Relaxed surfaces of Y5BTe4 (I4/m)

Miller indices refer to the conventional cell with roughly a = 9.5 Å, c = 6.1 Å. A slab's termination, or an adsorbate's site, needn't be the most stable one. Unless it was free, the lattice is the bulk crystal's, which may come from another functional.

A (001) slab (4 B, 16 Te and 20 Y atoms), relaxed in r2SCAN+rVV10:
40
Lattice="9.5363 0 0 0 9.5363 0 0 0 24.2976" pbc="T T F"
Te 6.628 0.89 7.389
Te 0.89 2.908 7.389
Te 8.646 6.628 7.389
Te 2.908 8.646 7.389
Y 3.924 2.344 7.827
Y 7.192 3.924 7.827
Y 2.344 5.613 7.827
Y 5.613 7.192 7.827
B 4.768 4.768 8.021
Y 0 0 8.078
B 0 0 10.581
Y 7.08 0.882 10.562
Y 0.882 2.456 10.562
Y 8.655 7.08 10.562
Y 2.456 8.655 10.562
Te 3.93 1.822 10.725
Te 7.714 3.93 10.725
Y 4.768 4.768 10.717
Te 1.822 5.606 10.725
Te 5.606 7.714 10.725
Y 0 0 13.581
Te 6.59 0.838 13.573
Te 0.838 2.946 13.573
Te 8.698 6.59 13.573
Te 2.946 8.698 13.573
Y 3.886 2.312 13.736
Y 7.224 3.886 13.736
B 4.768 4.768 13.717
Y 2.312 5.65 13.736
Y 5.65 7.224 13.736
Y 4.768 4.768 16.22
B 0 0 16.277
Y 7.112 0.845 16.47
Y 0.845 2.424 16.47
Y 8.692 7.112 16.47
Y 2.424 8.692 16.47
Te 3.878 1.86 16.909
Te 7.676 3.878 16.909
Te 1.86 5.658 16.909
Te 5.658 7.676 16.909

A (310) slab (4 B, 16 Te and 20 Y atoms), relaxed in r2SCAN+rVV10:
40
Lattice="5.9984 0 0 2.9992 15.0781 0 0 0 25.2352" pbc="T T F"
Te 5.998 0.186 7.741
Te 2.999 3.082 7.722
Te 5.998 11.991 7.799
Te 2.999 9.106 7.976
Y 5.998 3.561 8.2
Y 5.998 8.536 8.211
Y 2.999 6.075 8.343
Y 2.999 12.25 8.292
B 5.998 6.071 8.411
Y 5.998 15.067 8.511
Y 5.998 6.101 10.821
Y 0 0.002 10.922
Y 2.999 2.602 10.914
Y 5.998 12.553 10.949
B 2.999 0.048 11.024
Te 5.998 3.039 11.196
Te 5.998 9.222 11.169
Te 2.999 12.014 11.227
Te 2.999 5.906 11.294
Y 2.999 8.977 11.616
Y 2.999 0.07 13.619
Te 2.999 3.141 13.941
Te 5.998 6.008 14.039
Te 5.998 12.111 14.008
Te 2.999 14.903 14.066
B 2.999 8.999 14.211
Y 2.999 6.445 14.321
Y 5.998 9.045 14.313
Y 2.999 11.572 14.286
Y 5.998 2.946 14.414
Y 2.999 9.058 16.725
B 5.998 2.976 16.824
Y 2.999 2.972 16.893
Y 5.998 11.875 16.944
Y 5.998 0.511 17.024
Y 5.998 5.486 17.035
Te 5.998 15.019 17.259
Te 2.999 12.134 17.436
Te 2.999 5.965 17.514
Te 5.998 8.861 17.494

A (110) slab (2 B, 8 Te and 10 Y atoms), relaxed in r2SCAN+rVV10:
20
Lattice="5.9984 0 0 2.9992 6.7431 0 0 0 27.387" pbc="T T F"
Te 5.998 1.53 7.522
Y 2.999 1.195 8.157
Te 2.999 4.126 8.777
Y 5.998 4.297 9.311
Y 5.998 0.044 10.265
B 5.998 6.724 10.321
Y 2.999 2.345 11.45
Te 5.998 2.666 11.857
Y 5.998 5.657 12.685
Te 2.999 5.265 12.956
Te 2.999 1.478 14.431
Y 5.998 1.086 14.702
Te 5.998 4.077 15.53
Y 2.999 4.398 15.937
B 5.998 0.019 17.066
Y 5.998 6.699 17.122
Y 5.998 2.446 18.076
Te 2.999 2.617 18.61
Y 2.999 5.548 19.23
Te 5.998 5.214 19.865

A (112) slab (4 B, 16 Te and 20 Y atoms), relaxed in r2SCAN+rVV10:
40
Lattice="7.3801 0 0 0 13.4863 0 0 0 26.8301" pbc="T T F"
Te 5.163 1.202 7.506
Te 0.054 9.402 8.502
Y 6.669 12.341 8.571
Y 0.192 2.167 9.056
Te 2.577 4.106 9.594
B 1.177 13.43 9.718
Y 1.042 6.777 9.774
Y 2.218 11.066 9.996
Y 3.425 1.102 10.135
Te 3.691 8.165 10.18
Te 4.948 12.004 10.976
Y 5.117 5.615 11.135
Te 5.973 2.649 11.499
Y 6.35 9.106 11.484
B 7.324 6.753 12.027
Y 0.027 13.481 12.158
Y 0.998 4.374 12.387
Te 1.334 10.789 12.77
Y 2.153 7.844 12.944
Te 2.508 1.51 13.098
Te 3.654 5.233 13.733
Y 4.008 12.386 13.886
Te 4.827 9.44 14.061
Y 5.163 2.37 14.443
Y 6.134 6.749 14.672
B 6.217 13.477 14.803
Te 0.188 4.095 15.331
Y 7.191 11.123 15.346
Y 1.044 1.128 15.695
Te 1.213 8.226 15.854
Y 2.736 5.641 16.696
Te 2.47 12.064 16.65
Y 3.943 9.164 16.834
B 4.984 6.799 17.112
Y 5.119 13.453 17.056
Te 3.584 2.637 17.236
Y 5.969 4.576 17.774
Y 6.872 7.889 18.259
Te 6.108 10.828 18.328
Te 0.998 5.541 19.324

A (103) slab (6 B, 24 Te and 30 Y atoms), relaxed in r2SCAN+rVV10 with the first 22 atoms held:
60
Lattice="9.5363 0 0 -4.7681 14.6154 0 0 0 26.8694" pbc="T T F"
Te -2.94 11.385 11.392
Y 0 10.564 11.564
Te 2.94 9.744 11.736
Y 5.639 8.266 12.046
Te -0.838 7.686 12.167
Y 2.348 6.75 12.363
B 4.768 5.898 12.542
Y 7.188 5.045 12.721
Te 0.838 4.109 12.917
Y 3.897 3.529 13.039
Te 6.596 2.051 13.349
Y 0 1.231 13.521
Te 2.94 0.411 13.693
Y 0.871 13.548 14.003
Te 3.93 12.968 14.124
Y -2.42 12.032 14.32
B 0 11.18 14.499
Y 2.42 10.327 14.678
Te 5.606 9.391 14.874
Y -0.871 8.811 14.996
Te 1.828 7.333 15.306
Y 4.768 6.513 15.478
Te -1.89 13.632 7.641
Te 3.846 11.669 7.964
Y 0.8 12.263 8.3
Y 4.749 14.566 8.262
Y -2.471 10.762 8.573
Te 5.626 8.052 8.786
Y 2.41 9.099 8.927
B -0.016 9.97 8.953
Te 1.868 6.071 9.21
Y -0.87 7.56 9.253
Te 7.679 4.433 9.592
Te 3.92 2.447 10.026
Y 0.876 3.044 10.147
Y 4.78 5.382 10.076
Y 7.095 1.487 10.389
B 0.037 0.636 10.619
Y -2.244 14.374 10.732
Te 0.834 13.457 10.992
Y 3.86 12.792 11.058
Te -1.801 5.662 15.628
Te 3.912 3.59 16.13
Y 0.861 4.148 16.057
B 0.007 1.721 16.162
Y 7.109 2.647 16.408
Y 2.399 0.907 16.529
Y 3.899 14.03 16.858
Te 5.616 0.02 17.028
Y 0.003 11.701 16.956
Te -2.908 12.668 17.487
Y 5.645 9.555 17.787
Te 2.906 11.025 17.83
B 4.803 7.177 18.038
Y 2.336 8.004 18.096
Te -0.853 9.045 18.25
Y 7.281 6.331 18.461
Y 3.996 4.962 18.796
Te 0.975 5.357 18.995
Te 6.583 3.562 19.375

A (100) slab (3 B, 12 Te and 15 Y atoms), relaxed in r2SCAN+rVV10 with the first 10 atoms held:
30
Lattice="5.9984 0 0 0 9.5363 0 0 0 28.6479" pbc="T T F"
Y 2.999 2.42 12.418
Te 0 2.94 12.451
Y 0 0 13.289
B 2.999 0 13.289
Te 0 6.596 14.128
Y 2.999 7.116 14.161
Te 2.999 3.93 15.117
Y 0 3.897 15.637
Y 2.999 0.871 15.71
Te 0 0.838 16.23
Te 2.999 7.503 7.365
Y 0 6.938 7.757
Y 2.999 4.797 8.72
B 0 4.803 8.847
Te 2.999 1.823 9.221
Y 0 2.414 9.465
Te 0 8.737 10.237
Y 2.999 8.684 10.815
Y 0 5.686 11.081
Te 2.999 5.634 11.534
Te 2.999 7.642 17.068
Y 0 7.229 17.274
B 0 4.726 18.077
Y 2.999 4.742 18.134
Y 0 2.304 18.833
Te 2.999 1.819 19.078
Y 2.999 8.375 19.876
Te 0 8.763 20.176
Y 0 5.719 20.365
Te 2.999 5.613 21.167

A (103) slab (6 B, 24 Te and 30 Y atoms), relaxed in r2SCAN+rVV10 with the first 22 atoms held:
60
Lattice="9.5363 0 0 -4.7681 14.6154 0 0 0 26.7316" pbc="T T F"
Te 7.709 4.462 11.254
Y 0.871 2.984 11.564
Te 3.93 2.404 11.685
Y 7.116 1.468 11.882
B 0 0.615 12.06
Y -2.348 14.378 12.239
Te 0.838 13.442 12.436
Y 3.897 12.862 12.557
Te -2.94 11.385 12.867
Y 0 10.564 13.039
Te 2.94 9.744 13.211
Y 5.639 8.266 13.521
Te -0.838 7.686 13.642
Y 2.348 6.75 13.839
B 4.768 5.898 14.017
Y 7.188 5.045 14.196
Te 0.838 4.109 14.392
Y 3.897 3.529 14.514
Te 6.596 2.051 14.824
Y 0 1.231 14.996
Te 2.94 0.411 15.168
Y 0.871 13.548 15.478
Te -0.996 6.452 7.561
Y 5.494 6.785 7.778
Y 2.303 5.455 8.14
Te 0.859 2.763 8.325
Y 7.217 3.773 8.474
B 4.727 4.595 8.499
Te 6.634 0.758 8.734
Y 3.887 2.203 8.783
Te -1.864 13.725 9.062
Te 3.906 11.732 9.491
Y -0.003 0.082 9.605
Y 0.87 12.368 9.706
Y -2.407 10.88 10.037
Y 2.447 9.132 10.289
Te 5.607 8.186 10.408
B 0.001 10.065 10.41
Y -0.865 7.646 10.493
Te 1.798 6.121 10.953
Y 4.763 5.273 11.157
Te 3.914 12.943 15.564
Y -2.515 12.016 15.855
B -0.011 11.157 16.033
Y 2.512 10.287 16.312
Y -0.867 8.717 16.402
Y 4.755 6.412 16.49
Te 5.659 9.324 16.518
Te 1.846 7.331 16.959
Y 0.846 4.203 17.316
Te 7.66 5.715 17.347
B -0.003 1.802 17.607
Y 7.141 2.681 17.637
Te 3.89 3.739 17.761
Y 2.425 1.024 17.992
Y 3.892 13.984 18.323
Y 0.044 11.911 18.432
Te 5.635 0.175 18.475
Te -2.867 12.779 18.924
Te 2.785 11.143 19.23

A (111) slab (5 B, 20 Te and 25 Y atoms), relaxed in r2SCAN+rVV10:
50
Lattice="11.2659 0 0 -3.1938 10.8037 0 0 0 27.3573" pbc="T T F"
Y 5.206 3.001 8.027
Te 4.085 0.22 8.122
Te -0.114 1.497 8.609
Y 7.915 5.035 8.633
B 7.039 3.025 9.609
Te 3.108 4.243 9.578
Y -0.141 8.628 9.685
Te -0.672 5.623 9.97
Y 7.665 9.776 10.076
Y 6.383 0.583 10.185
Te 6.385 6.995 10.273
Y 2.292 1.292 10.576
Y 9.386 2.77 10.784
Te 2.56 8.334 10.859
Y 5.534 4.227 11.54
B -1.537 9.613 11.474
Te 5.582 10.773 11.932
Y 1.962 5.546 12.055
Y 8.958 7.202 12.17
Te 4.816 1.441 12.511
Te 0.721 2.804 12.707
Y 4.827 7.737 12.849
Y 0.554 9.441 13.034
Te 8.118 4.202 13.216
Y 0 0 13.679
B 4.036 5.402 13.679
Te -0.046 6.602 14.141
Y 7.518 1.363 14.323
Y 3.246 3.066 14.508
Te 7.351 8 14.651
Te 3.257 9.363 14.846
Y -0.885 3.602 15.187
Y 6.11 5.258 15.303
Te 2.49 0.031 15.425
Y 2.538 6.576 15.817
B 9.609 1.191 15.883
Te 5.512 2.47 16.498
Y -1.314 8.034 16.574
Y 5.78 9.511 16.781
Te 1.687 3.809 17.085
Y 1.689 10.221 17.173
Y 0.408 1.027 17.282
Te 8.744 5.18 17.387
Y 8.214 2.176 17.673
B 1.033 7.779 17.748
Te 4.964 6.561 17.779
Y 0.157 5.769 18.724
Te 8.186 9.307 18.749
Te 3.987 10.584 19.235
Y 2.866 7.802 19.33

A (101) slab (3 B, 12 Te and 15 Y atoms), relaxed in r2SCAN+rVV10 with the first 12 atoms held:
30
Lattice="7.3801 0 0 1.2188 7.2787 0 0 0 30.086" pbc="T T F"
Te 7.519 2.513 12.281
Y 6.161 5.215 12.727
Te 3.584 0.639 13.174
Y 2.816 3.525 13.978
Te 1.222 6.184 14.293
Y 5.943 1.86 14.802
B 4.942 4.184 15.266
Y 3.942 6.507 15.73
Te 1.282 2.184 16.239
Y 7.069 4.842 16.555
Te 5.082 0.449 17.359
Y 3.724 3.152 17.805
Te 6.142 2.749 7.968
Y 8.422 7.16 8.246
Te 2.519 0.965 8.977
Y 5.255 5.529 9.03
Y 1.03 3.857 9.72
B 7.344 6.243 10.264
Y 5.114 1.366 10.643
Te 3.72 4.231 11.189
Y 2.206 6.925 11.49
Te 2.398 5.912 18.257
Y 0.395 1.477 19.135
Te 6.202 4.144 19.422
B 2.644 2.295 20.02
Y 4.77 7.084 20.009
Y 1.568 4.554 20.747
Te 6.234 0.263 21.518
Y 4.525 2.801 21.526
Te 3.758 5.515 22.525

A (130) slab (4 B, 16 Te and 20 Y atoms), relaxed in r2SCAN+rVV10 with the first 16 atoms held:
40
Lattice="5.9984 0 0 2.9992 15.0781 0 0 0 28.5964" pbc="T T F"
Te 5.998 1.725 11.9
Y 2.999 6.031 12.391
B 5.998 6.031 12.391
Te 5.998 10.337 12.882
Y 2.999 10.471 13.386
Te 5.998 14.587 13.681
Y 2.999 14.083 13.814
Y 5.998 4.011 13.983
Te 2.999 3.507 14.116
Y 5.998 7.623 14.411
Te 2.999 7.756 14.915
B 2.999 12.063 15.406
Y 5.998 12.063 15.406
Te 5.998 1.291 15.897
Y 2.999 1.424 16.401
Te 5.998 5.54 16.697
Te 5.998 2.387 7.487
Y 2.999 1.911 7.996
Y 5.998 0.081 9.487
B 2.999 0.137 9.637
Te 2.999 4.378 9.764
Y 5.998 4.34 10.385
Te 2.999 8.523 10.549
Y 5.998 8.028 10.94
Te 2.999 12.535 10.999
Y 5.998 13.154 11.016
Y 2.999 1.684 11.489
Y 2.999 5.135 16.871
Y 2.999 9.994 16.921
Te 5.998 9.635 17.29
Y 2.999 13.787 17.437
Te 5.998 13.72 17.972
B 2.999 3.033 18.432
Y 5.998 3.006 18.501
Y 5.998 7.125 19.099
Te 2.999 7.527 19.19
Y 2.999 0.987 19.831
Te 5.998 0.426 20.263
Y 2.999 4.682 20.296
Te 5.998 4.81 21.092

A (120) slab (5 B, 20 Te and 25 Y atoms), relaxed in r2SCAN+rVV10 with the first 26 atoms held:
50
Lattice="5.9984 0 0 0 21.3237 0 0 0 28.1494" pbc="T T F"
B 0 6.397 11.847
Y 2.999 6.397 11.847
Te 0 19.069 11.779
Te 0 15.049 11.915
Te 0 2.065 11.97
Y 2.999 14.569 12.118
Y 2.999 10.933 12.204
Y 0 8.259 13.622
Y 0 4.622 13.709
Te 2.999 4.142 13.912
Te 2.999 17.127 13.857
Te 2.999 0.123 14.047
Y 0 12.794 13.979
B 2.999 12.794 13.979
Te 2.999 8.462 14.102
Y 0 17.33 14.337
Y 0 20.966 14.25
Y 2.999 11.019 15.841
Y 2.999 14.656 15.754
Te 0 2.2 15.989
Te 0 10.539 16.044
B 0 19.191 16.112
Y 2.999 19.191 16.112
Te 0 6.52 16.179
Te 0 14.859 16.235
Y 2.999 6.04 16.383
Te 0 2.076 7.522
Y 2.999 1.686 8.091
Te 2.999 4.398 9.474
Te 2.999 8.704 9.7
Y 0 0.08 9.834
B 2.999 0.161 9.967
Y 0 4.44 10.099
Y 0 8.213 10.15
Y 2.999 1.968 11.576
Y 2.999 19.649 11.64
Te 0 10.799 11.668
Y 2.999 2.338 16.424
Y 0 17.396 17.82
Y 0 21.193 17.876
B 2.999 4.242 18.235
Y 0 4.234 18.311
Y 0 8.437 18.316
Te 2.999 16.877 18.254
Te 2.999 8.815 18.357
Te 2.999 21.153 18.43
Y 2.999 6.143 19.837
Y 2.999 2.416 19.911
Te 0 1.949 20.433
Te 0 6.405 20.604
